Relaxed structures from a DFT study of SiHN(C(CH3)(NCH3))(CH3) adsorbed on Si-terminated MnP-type RhSi(011) (axes b < a < c)

They can include metastable forms and reference structures, such as a clean host or a free molecule. Learned potentials proposed many of the starting structures, and made any amorphous part.

A slab (C4H10N2Rh48Si49), relaxed in rev-vdW-DF2 with the first 48 atoms held:
113
Lattice="13.2151 0 0 -5.5688 11.9845 0 0 0 25" pbc="T T F"
Si 12.645 1.027 6
Si 5.431 1.414 6
Si 7.949 4.023 6
Si 0.735 4.41 6
Si 3.253 7.019 6
Si 9.255 7.406 6
Si -1.443 10.016 6
Si 4.559 10.403 6
Rh 10.353 0.718 6.726
Rh 1.421 2.201 6.726
Rh 5.657 3.714 6.726
Rh 9.94 5.197 6.726
Rh 0.961 6.71 6.726
Rh 5.244 8.194 6.726
Rh -3.735 9.707 6.726
Rh 0.548 11.19 6.726
Rh 3.475 0.243 6.992
Rh 7.711 1.756 6.992
Rh -1.221 3.239 6.992
Rh 3.015 4.752 6.992
Rh 7.298 6.235 6.992
Rh -1.681 7.748 6.992
Rh 2.602 9.231 6.992
Rh 6.838 10.744 6.992
Si 3.701 2.543 7.718
Si 9.702 2.93 7.718
Si -0.995 5.539 7.718
Si 5.006 5.926 7.718
Si 7.524 8.535 7.718
Si 0.31 8.922 7.718
Si 2.828 11.531 7.718
Si -4.386 11.918 7.718
Si 0.161 2.173 8.795
Si 6.162 2.559 8.795
Si 8.68 5.169 8.795
Si 1.466 5.556 8.795
Si 3.984 8.165 8.795
Si -3.23 8.552 8.795
Si -0.712 11.161 8.795
Si 5.289 11.548 8.795
Rh 6.848 0.35 9.521
Rh 11.084 1.863 9.521
Rh 2.152 3.346 9.521
Rh 6.388 4.859 9.521
Rh -2.544 6.343 9.521
Rh 1.692 7.856 9.521
Rh 5.975 9.339 9.521
Rh -3.004 10.852 9.521
Rh 4.223 1.391 9.738
Rh 8.443 2.931 9.727
Rh -0.476 4.39 9.741
Rh 3.746 5.918 9.734
Rh 8.043 7.382 9.719
Rh -0.947 8.914 9.738
Rh 3.364 10.413 9.785
Rh 7.568 11.891 9.773
Si 9.12 0.744 10.427
Si 1.943 1.08 10.482
Si 4.429 3.705 10.483
Si 10.454 4.083 10.49
Si -0.27 6.703 10.483
Si 5.762 7.073 10.474
Si 8.264 9.679 10.455
Si 1.062 10.059 10.504
Si 11.719 0.811 11.619
Si 4.748 9.376 11.649
Si 5.614 0.448 11.666
Si 0.919 3.459 11.668
Si 7.011 3.778 11.667
Si 9.432 6.457 11.659
Si 2.302 6.787 11.666
Si -2.388 9.787 11.665
Rh 7.727 1.549 12.233
Rh 7.133 6.15 12.232
Rh 3.32 0.16 12.29
Rh -1.381 3.15 12.296
Rh 3.016 4.569 12.273
Rh -1.698 7.578 12.268
Rh 2.442 9.138 12.323
Rh 6.757 10.56 12.403
Rh 0.716 1.148 12.489
Rh 5.025 2.627 12.497
Rh 9.236 4.155 12.505
Rh 0.306 5.631 12.499
Rh 4.534 7.136 12.468
Rh 8.796 8.633 12.473
Rh -0.162 10.147 12.52
Rh 4.139 11.565 12.543
Si 9.927 1.942 13.021
Si 2.712 2.34 13.038
Si 5.253 4.937 13.048
Si -1.99 5.34 13.042
Si 0.539 7.928 13.057
Si -4.138 10.918 13.053
Si 1.826 11.318 13.071
Si 6.54 8.277 13.266
Si 5.611 11.124 14.307
H 8.091 6.9 15.062
N 6.407 8.137 15.12
H 11.614 0.204 15.277
N 4.974 9.927 15.546
H 6.663 6.089 15.72
C 7.209 7.046 15.699
C 5.48 8.732 15.879
H 3.676 11.51 15.99
H 2.934 9.91 16.149
C 3.86 10.481 16.327
H 7.546 7.311 16.711
H 3.863 8.06 17.103
C 4.963 8.053 17.116
H 5.295 7.014 17.176
H 4.085 10.505 17.403
H 5.282 8.58 18.029

A slab (C4H10N2Rh48Si49), relaxed in rev-vdW-DF2 with the first 48 atoms held:
113
Lattice="13.2151 0 0 -5.5688 11.9845 0 0 0 25" pbc="T T F"
Si 12.645 1.027 6
Si 5.431 1.414 6
Si 7.949 4.023 6
Si 0.735 4.41 6
Si 3.253 7.019 6
Si 9.255 7.406 6
Si -1.443 10.016 6
Si 4.559 10.403 6
Rh 10.353 0.718 6.726
Rh 1.421 2.201 6.726
Rh 5.657 3.714 6.726
Rh 9.94 5.197 6.726
Rh 0.961 6.71 6.726
Rh 5.244 8.194 6.726
Rh -3.735 9.707 6.726
Rh 0.548 11.19 6.726
Rh 3.475 0.243 6.992
Rh 7.711 1.756 6.992
Rh -1.221 3.239 6.992
Rh 3.015 4.752 6.992
Rh 7.298 6.235 6.992
Rh -1.681 7.748 6.992
Rh 2.602 9.231 6.992
Rh 6.838 10.744 6.992
Si 3.701 2.543 7.718
Si 9.702 2.93 7.718
Si -0.995 5.539 7.718
Si 5.006 5.926 7.718
Si 7.524 8.535 7.718
Si 0.31 8.922 7.718
Si 2.828 11.531 7.718
Si -4.386 11.918 7.718
Si 0.161 2.173 8.795
Si 6.162 2.559 8.795
Si 8.68 5.169 8.795
Si 1.466 5.556 8.795
Si 3.984 8.165 8.795
Si -3.23 8.552 8.795
Si -0.712 11.161 8.795
Si 5.289 11.548 8.795
Rh 6.848 0.35 9.521
Rh 11.084 1.863 9.521
Rh 2.152 3.346 9.521
Rh 6.388 4.859 9.521
Rh -2.544 6.343 9.521
Rh 1.692 7.856 9.521
Rh 5.975 9.339 9.521
Rh -3.004 10.852 9.521
Rh 4.224 1.391 9.735
Rh 8.44 2.93 9.719
Rh -0.473 4.391 9.729
Rh 3.748 5.923 9.742
Rh 8.043 7.384 9.73
Rh -0.946 8.912 9.739
Rh 3.362 10.414 9.782
Rh 7.567 11.895 9.773
Si 9.123 0.75 10.435
Si 1.939 1.085 10.475
Si 4.425 3.703 10.477
Si 10.46 4.076 10.476
Si -0.269 6.701 10.485
Si 5.761 7.061 10.473
Si 8.27 9.682 10.46
Si 1.06 10.058 10.517
Si 4.712 9.394 11.62
Si 5.623 0.443 11.669
Si 11.664 0.831 11.651
Si 0.906 3.461 11.663
Si 7.004 3.753 11.659
Si 9.439 6.447 11.67
Si 2.295 6.796 11.67
Si -2.378 9.78 11.661
Rh 7.732 1.535 12.227
Rh 3.317 0.166 12.273
Rh -1.387 3.153 12.257
Rh 3.009 4.572 12.265
Rh 7.142 6.129 12.255
Rh -1.699 7.57 12.272
Rh 2.43 9.14 12.342
Rh 6.753 10.581 12.394
Rh 0.698 1.151 12.478
Rh 5.011 2.619 12.493
Rh 9.222 4.124 12.457
Rh 0.305 5.632 12.501
Rh 4.538 7.135 12.496
Rh 8.804 8.642 12.498
Rh -0.162 10.155 12.534
Rh 4.125 11.558 12.527
Si 2.696 2.341 13.03
Si 5.241 4.918 13.036
Si -1.999 5.307 13.046
Si 6.535 8.276 13.044
Si -4.139 10.937 13.018
Si 0.53 7.926 13.07
Si 1.829 11.334 13.113
Si 9.916 1.923 13.237
Si 5.486 11.063 14.31
N 10.085 2.016 15.09
H 8.277 3.062 15.107
N 11.701 0.368 15.447
H 5.23 10.002 15.352
C 9.206 3.029 15.696
H 9.651 4.038 15.676
C 11.091 1.507 15.808
H 7.609 10.914 15.824
H 0.522 0.598 16.025
C 7.316 11.906 16.194
H 8.947 2.753 16.728
H -0.533 2.367 16.938
C 11.594 2.23 17.026
H 11.137 3.217 17.13
H 7.115 11.821 17.272
H 11.41 1.654 17.945

A slab (C4H10N2Rh48Si49), relaxed in rev-vdW-DF2 with the first 48 atoms held:
113
Lattice="13.2151 0 0 -5.5688 11.9845 0 0 0 25" pbc="T T F"
Si 12.645 1.027 6
Si 5.431 1.414 6
Si 7.949 4.023 6
Si 0.735 4.41 6
Si 3.253 7.019 6
Si 9.255 7.406 6
Si -1.443 10.016 6
Si 4.559 10.403 6
Rh 10.353 0.718 6.726
Rh 1.421 2.201 6.726
Rh 5.657 3.714 6.726
Rh 9.94 5.197 6.726
Rh 0.961 6.71 6.726
Rh 5.244 8.194 6.726
Rh -3.735 9.707 6.726
Rh 0.548 11.19 6.726
Rh 3.475 0.243 6.992
Rh 7.711 1.756 6.992
Rh -1.221 3.239 6.992
Rh 3.015 4.752 6.992
Rh 7.298 6.235 6.992
Rh -1.681 7.748 6.992
Rh 2.602 9.231 6.992
Rh 6.838 10.744 6.992
Si 3.701 2.543 7.718
Si 9.702 2.93 7.718
Si -0.995 5.539 7.718
Si 5.006 5.926 7.718
Si 7.524 8.535 7.718
Si 0.31 8.922 7.718
Si 2.828 11.531 7.718
Si -4.386 11.918 7.718
Si 0.161 2.173 8.795
Si 6.162 2.559 8.795
Si 8.68 5.169 8.795
Si 1.466 5.556 8.795
Si 3.984 8.165 8.795
Si -3.23 8.552 8.795
Si -0.712 11.161 8.795
Si 5.289 11.548 8.795
Rh 6.848 0.35 9.521
Rh 11.084 1.863 9.521
Rh 2.152 3.346 9.521
Rh 6.388 4.859 9.521
Rh -2.544 6.343 9.521
Rh 1.692 7.856 9.521
Rh 5.975 9.339 9.521
Rh -3.004 10.852 9.521
Rh 4.222 1.393 9.742
Rh 8.444 2.919 9.741
Rh -0.473 4.394 9.736
Rh 3.745 5.918 9.732
Rh 8.053 7.396 9.743
Rh 3.346 10.38 9.715
Rh 7.573 11.911 9.737
Rh -0.949 8.909 9.764
Si 9.123 0.7 10.483
Si 1.934 1.087 10.496
Si 4.426 3.709 10.475
Si 10.451 4.083 10.482
Si -0.258 6.705 10.482
Si 5.756 7.074 10.472
Si 8.243 9.699 10.474
Si 1.055 10.078 10.488
Si 4.736 9.451 11.646
Si -2.369 9.815 11.593
Si 5.614 0.424 11.681
Si 11.703 0.792 11.669
Si 0.917 3.47 11.662
Si 7.011 3.783 11.664
Si 9.453 6.459 11.66
Si 2.279 6.803 11.665
Rh 2.435 9.171 12.218
Rh 3.325 0.169 12.306
Rh 7.694 1.556 12.269
Rh -1.383 3.165 12.273
Rh 3.004 4.588 12.262
Rh 7.142 6.163 12.267
Rh 6.834 10.56 12.262
Rh -1.736 7.595 12.416
Rh 0.717 1.177 12.513
Rh 5.012 2.635 12.483
Rh 9.235 4.162 12.501
Rh 0.295 5.653 12.48
Rh 4.529 7.159 12.484
Rh 8.853 8.638 12.512
Rh 4.134 11.62 12.505
Rh -0.19 10.084 12.666
Si 9.926 1.942 13.035
Si 2.713 2.356 13.043
Si 5.241 4.943 13.021
Si 6.532 8.334 13.03
Si -4.169 10.955 13.012
Si -1.99 5.323 13.088
Si 1.828 11.3 13.096
Si 0.665 7.92 13.293
Si -1.694 9.076 14.234
H 2.952 7.276 14.594
H -2.778 9.865 14.915
N 0.956 7.651 15.105
C 2.315 7.242 15.488
N -1.221 8.152 15.758
H 2.335 6.214 15.881
C 0.003 7.681 16.041
H 2.744 7.938 16.225
H -3.273 8.058 16.161
C -2.327 7.907 16.695
H -2.316 6.872 17.061
H 0.308 6.058 17.413
C 0.307 7.161 17.418
H -2.306 8.602 17.55
H 1.303 7.483 17.742
H -0.423 7.504 18.155

A slab (C4H10N2Rh48Si49), relaxed in rev-vdW-DF2 with the first 48 atoms held:
113
Lattice="13.2151 0 0 -5.5688 11.9845 0 0 0 25" pbc="T T F"
Si 12.645 1.027 6
Si 5.431 1.414 6
Si 7.949 4.023 6
Si 0.735 4.41 6
Si 3.253 7.019 6
Si 9.255 7.406 6
Si -1.443 10.016 6
Si 4.559 10.403 6
Rh 10.353 0.718 6.726
Rh 1.421 2.201 6.726
Rh 5.657 3.714 6.726
Rh 9.94 5.197 6.726
Rh 0.961 6.71 6.726
Rh 5.244 8.194 6.726
Rh -3.735 9.707 6.726
Rh 0.548 11.19 6.726
Rh 3.475 0.243 6.992
Rh 7.711 1.756 6.992
Rh -1.221 3.239 6.992
Rh 3.015 4.752 6.992
Rh 7.298 6.235 6.992
Rh -1.681 7.748 6.992
Rh 2.602 9.231 6.992
Rh 6.838 10.744 6.992
Si 3.701 2.543 7.718
Si 9.702 2.93 7.718
Si -0.995 5.539 7.718
Si 5.006 5.926 7.718
Si 7.524 8.535 7.718
Si 0.31 8.922 7.718
Si 2.828 11.531 7.718
Si -4.386 11.918 7.718
Si 0.161 2.173 8.795
Si 6.162 2.559 8.795
Si 8.68 5.169 8.795
Si 1.466 5.556 8.795
Si 3.984 8.165 8.795
Si -3.23 8.552 8.795
Si -0.712 11.161 8.795
Si 5.289 11.548 8.795
Rh 6.848 0.35 9.521
Rh 11.084 1.863 9.521
Rh 2.152 3.346 9.521
Rh 6.388 4.859 9.521
Rh -2.544 6.343 9.521
Rh 1.692 7.856 9.521
Rh 5.975 9.339 9.521
Rh -3.004 10.852 9.521
Rh 4.213 1.389 9.736
Rh 8.449 2.916 9.737
Rh -0.473 4.393 9.739
Rh 3.748 5.918 9.746
Rh 8.044 7.381 9.723
Rh -0.946 8.918 9.739
Rh 7.575 11.903 9.72
Rh 3.354 10.404 9.774
Si 8.303 9.687 10.436
Si 9.127 0.706 10.513
Si 1.913 1.079 10.538
Si 4.426 3.695 10.481
Si 10.448 4.088 10.495
Si -0.272 6.711 10.483
Si 5.755 7.069 10.468
Si 1.056 10.072 10.502
Si 11.722 0.86 11.534
Si 4.711 9.447 11.643
Si 5.614 0.449 11.669
Si 0.925 3.448 11.67
Si 7.019 3.76 11.664
Si 9.45 6.452 11.659
Si 2.311 6.792 11.668
Si -2.409 9.818 11.7
Rh 7.141 6.136 12.246
Rh 6.801 10.557 12.189
Rh 3.291 0.183 12.3
Rh 7.755 1.551 12.283
Rh -1.372 3.189 12.292
Rh 3.009 4.561 12.28
Rh -1.687 7.597 12.28
Rh 2.456 9.171 12.319
Rh 5.019 2.62 12.497
Rh 9.238 4.169 12.521
Rh 0.318 5.643 12.493
Rh 4.542 7.157 12.497
Rh 8.822 8.624 12.458
Rh -0.153 10.164 12.528
Rh 0.652 1.137 12.627
Rh 4.263 11.652 12.726
Si 5.245 4.927 13.028
Si 6.556 8.292 13.004
Si 9.957 1.994 13.095
Si 2.707 2.331 13.092
Si -1.982 5.365 13.056
Si 0.543 7.944 13.052
Si 1.868 11.333 13.089
Si -4.162 10.913 13.251
Si 6.296 11.734 14.112
H 12.66 1.067 14.372
H -2.035 10.822 14.839
N -4.108 10.694 15.108
C -2.74 10.528 15.631
N 6.809 10.703 15.556
H 4.785 10.194 15.663
H -2.532 9.482 15.904
C 8.074 10.444 15.926
C 5.68 10.119 16.299
H 5.849 9.055 16.517
H -2.566 11.185 16.496
H 8.639 8.769 17.139
H 5.478 10.663 17.235
C 8.342 9.823 17.268
H -4.041 10.331 17.771
H 7.469 9.862 17.923

A slab (C4H10N2Rh48Si49), relaxed in rev-vdW-DF2 with the first 48 atoms held:
113
Lattice="13.2151 0 0 -5.5688 11.9845 0 0 0 25" pbc="T T F"
Si 12.645 1.027 6
Si 5.431 1.414 6
Si 7.949 4.023 6
Si 0.735 4.41 6
Si 3.253 7.019 6
Si 9.255 7.406 6
Si -1.443 10.016 6
Si 4.559 10.403 6
Rh 10.353 0.718 6.726
Rh 1.421 2.201 6.726
Rh 5.657 3.714 6.726
Rh 9.94 5.197 6.726
Rh 0.961 6.71 6.726
Rh 5.244 8.194 6.726
Rh -3.735 9.707 6.726
Rh 0.548 11.19 6.726
Rh 3.475 0.243 6.992
Rh 7.711 1.756 6.992
Rh -1.221 3.239 6.992
Rh 3.015 4.752 6.992
Rh 7.298 6.235 6.992
Rh -1.681 7.748 6.992
Rh 2.602 9.231 6.992
Rh 6.838 10.744 6.992
Si 3.701 2.543 7.718
Si 9.702 2.93 7.718
Si -0.995 5.539 7.718
Si 5.006 5.926 7.718
Si 7.524 8.535 7.718
Si 0.31 8.922 7.718
Si 2.828 11.531 7.718
Si -4.386 11.918 7.718
Si 0.161 2.173 8.795
Si 6.162 2.559 8.795
Si 8.68 5.169 8.795
Si 1.466 5.556 8.795
Si 3.984 8.165 8.795
Si -3.23 8.552 8.795
Si -0.712 11.161 8.795
Si 5.289 11.548 8.795
Rh 6.848 0.35 9.521
Rh 11.084 1.863 9.521
Rh 2.152 3.346 9.521
Rh 6.388 4.859 9.521
Rh -2.544 6.343 9.521
Rh 1.692 7.856 9.521
Rh 5.975 9.339 9.521
Rh -3.004 10.852 9.521
Rh 4.226 1.4 9.74
Rh 8.443 2.924 9.72
Rh -0.473 4.39 9.727
Rh 3.749 5.913 9.737
Rh 8.047 7.389 9.743
Rh -0.943 8.921 9.746
Rh 3.346 10.37 9.716
Rh 7.567 11.913 9.733
Si 9.145 0.7 10.432
Si 1.925 1.086 10.473
Si 4.436 3.694 10.502
Si 10.463 4.069 10.468
Si -0.264 6.699 10.488
Si 5.755 7.071 10.49
Si 8.246 9.704 10.48
Si 1.078 10.065 10.504
Si 5.622 0.402 11.63
Si 6.995 3.835 11.624
Si 11.637 0.81 11.712
Si 0.901 3.456 11.662
Si 9.443 6.462 11.677
Si 2.312 6.779 11.673
Si 4.725 9.431 11.658
Si -2.386 9.771 11.667
Rh 3.31 0.168 12.248
Rh 7.655 1.623 12.159
Rh -1.403 3.152 12.255
Rh 3.032 4.553 12.27
Rh 7.143 6.163 12.295
Rh -1.681 7.563 12.275
Rh 2.429 9.138 12.289
Rh 6.81 10.578 12.257
Rh 9.218 4.151 12.448
Rh 4.072 11.591 12.412
Rh 0.696 1.162 12.488
Rh 0.319 5.625 12.505
Rh 4.54 7.149 12.511
Rh 8.826 8.641 12.501
Rh -0.163 10.155 12.486
Rh 5.048 2.616 12.59
Si 2.7 2.333 13.029
Si 6.526 8.347 13.043
Si -4.163 10.944 13.027
Si 5.243 4.949 13.075
Si -1.997 5.309 13.05
Si 0.545 7.932 13.067
Si 9.843 1.917 13.181
Si 1.849 11.284 13.323
Si 6.847 1.363 14.325
H 11.69 0.698 14.846
H 5.436 1.462 14.849
N 9.92 1.795 15.041
C 11.26 1.432 15.541
H 11.939 2.299 15.577
N 7.715 2.358 15.602
C 9.033 2.345 15.88
H 5.818 3.14 16.043
H 7.147 4.292 16.282
C 6.847 3.239 16.403
H 11.187 0.96 16.53
H 9.204 4.063 17.134
C 9.497 3.002 17.151
H 10.582 2.957 17.26
H 6.867 2.972 17.47
H 9.027 2.549 18.037
